Relaxed structures: Ge0.875Sn0.125/Si0.96875Sn0.03125 on Si0.875Sn0.125(110)

Each layer is strained to the substrate's lattice, and an alloy is one quasirandom cell.

Bulk Si0.96875Sn0.03125, strained in its (110) plane (Si0.96875Sn0.03125), relaxed in r2SCAN+rVV10:
{"group": "Pmm2", "cell": {"a": 7.662, "b": 7.876, "c": 11.138}, "sites": [["Si", "1a", 0, 0, 0.1262], ["Si", "1a", 0, 0, 0.6258], ["Si", "1b", 0, 0.5, 0.1255], ["Si", "1b", 0, 0.5, 0.6245], ["Si", "1c", 0.5, 0, 0.1258], ["Si", "1c", 0.5, 0, 0.6265], ["Si", "1d", 0.5, 0.5, 0.1257], ["Si", "2e", 0.2472, 0, 0.0017], ["Si", "2e", 0.2497, 0, 0.4995], ["Si", "2f", 0.2359, 0.5, 0.4902], ["Si", "2f", 0.25, 0.5, 0.9993], ["Si", "2g", 0, 0.2476, 0.2469], ["Si", "2g", 0, 0.2498, 0.7488], ["Si", "2h", 0.5, 0.2352, 0.7582], ["Si", "2h", 0.5, 0.25, 0.249], ["Si", "4i", 0.2473, 0.2475, 0.8783], ["Si", "4i", 0.2476, 0.2478, 0.3733], ["Sn", "1d", 0.5, 0.5, 0.6268]]}

A superlattice of the two layers (56 Ge, 62 Si and 10 Sn atoms), relaxed in r2SCAN:
128
Lattice="7.8758 0 0 0 11.138 0 0 0 31.9571" pbc="T T T"
Ge 3.947 0.002 0.988
Ge 1.942 4.145 0.993
Ge 5.931 4.119 1.021
Ge 7.856 5.606 0.979
Ge 5.934 9.745 0.983
Ge 1.935 9.754 1.016
Ge 7.859 0.068 1.058
Ge 3.951 5.49 1.187
Ge 1.964 2.718 2.948
Ge 3.959 1.385 3.007
Ge 7.836 6.951 3.019
Ge 1.967 8.303 2.991
Ge 5.901 8.422 3.034
Ge 7.848 1.392 3.108
Ge 5.903 2.823 3.089
Ge 3.97 6.945 3.142
Ge 7.803 5.561 5.014
Ge 5.881 9.861 5.024
Ge 3.982 0.174 5.123
Sn 1.991 4.082 5.125
Ge 7.822 0.115 5.183
Ge 5.873 4.151 5.167
Ge 3.993 5.661 5.225
Sn 1.989 9.716 5.166
Sn 0.045 6.836 7.25
Sn 5.842 8.518 7.228
Ge 3.967 1.383 7.282
Ge 7.841 1.371 7.302
Ge 1.962 2.739 7.35
Ge 5.908 2.835 7.277
Ge 3.916 6.878 7.332
Ge 2.057 8.365 7.367
Ge 3.946 0.043 9.367
Ge 7.873 0.025 9.37
Ge 1.983 4.123 9.371
Ge 5.89 4.116 9.369
Ge 3.951 5.545 9.375
Ge 7.861 5.477 9.435
Ge 1.984 9.749 9.362
Ge 5.899 9.808 9.437
Ge 1.984 2.728 11.336
Ge 1.972 8.306 11.337
Ge 3.945 1.385 11.398
Ge 7.866 1.398 11.401
Ge 5.887 2.799 11.419
Ge 3.964 6.94 11.398
Ge 7.846 6.945 11.381
Ge 5.9 8.402 11.406
Ge 7.799 5.58 13.392
Ge 5.893 9.84 13.393
Ge 3.989 0.148 13.49
Ge 7.822 0.123 13.491
Sn 1.98 4.09 13.507
Ge 5.883 4.142 13.491
Ge 3.998 5.651 13.487
Sn 1.981 9.707 13.519
Ge 3.977 1.364 15.644
Ge 7.838 1.353 15.627
Ge 5.911 2.852 15.619
Sn 0.039 6.832 15.639
Ge 3.921 6.855 15.609
Sn 5.836 8.533 15.619
Ge 1.964 2.732 15.725
Ge 2.063 8.362 15.726
Si 5.89 4.16 17.646
Si 3.936 5.516 17.589
Si 0.012 11.115 17.619
Si 3.936 0.02 17.668
Si 1.99 4.138 17.679
Si 0.005 5.425 17.749
Si 1.994 9.773 17.652
Si 5.896 9.859 17.77
Si 0.017 1.409 19.49
Si 5.91 2.727 19.518
Si 0.007 6.963 19.545
Si 3.936 6.961 19.464
Si 1.972 8.337 19.537
Si 3.927 1.405 19.571
Si 1.971 2.749 19.567
Si 5.909 8.322 19.557
Si 3.943 5.453 21.28
Si 0.001 0.023 21.4
Si 1.949 4.168 21.439
Si 5.931 4.152 21.408
Si 1.944 9.777 21.428
Si 5.935 9.771 21.44
Si -0.001 5.569 21.459
Si 3.94 11.108 21.455
Si 0.001 1.401 23.345
Si 5.906 2.772 23.348
Sn 3.942 6.975 23.322
Si 3.939 1.395 23.357
Si 1.972 2.773 23.359
Si 7.875 6.974 23.374
Si 1.851 8.438 23.359
Si 6.028 8.442 23.373
Si 0.001 0.018 25.287
Si 1.954 4.154 25.288
Si 5.922 4.154 25.285
Si 0 5.556 25.279
Si 1.951 9.78 25.289
Si 5.926 9.783 25.297
Si 3.938 11.129 25.272
Si 3.938 5.462 25.368
Si 0 1.405 27.184
Si 3.938 1.396 27.183
Si 1.952 2.745 27.178
Si 5.923 2.747 27.183
Si 3.939 6.955 27.19
Si 7.874 6.968 27.182
Si 1.967 8.337 27.181
Si 5.908 8.34 27.184
Si 3.936 5.458 29.009
Si 0.001 0.016 29.08
Si 1.952 4.16 29.063
Si 5.921 4.158 29.08
Si 0 5.551 29.082
Si 1.948 9.785 29.067
Si 5.925 9.788 29.069
Si 3.935 11.125 29.093
Si 0.004 1.417 31.005
Si 3.931 1.412 30.988
Si 1.969 2.769 30.975
Si 5.904 2.75 30.993
Si 0.001 6.988 30.967
Sn 3.93 6.986 31.043
Si 1.845 8.435 30.983
Si 6.024 8.417 30.969
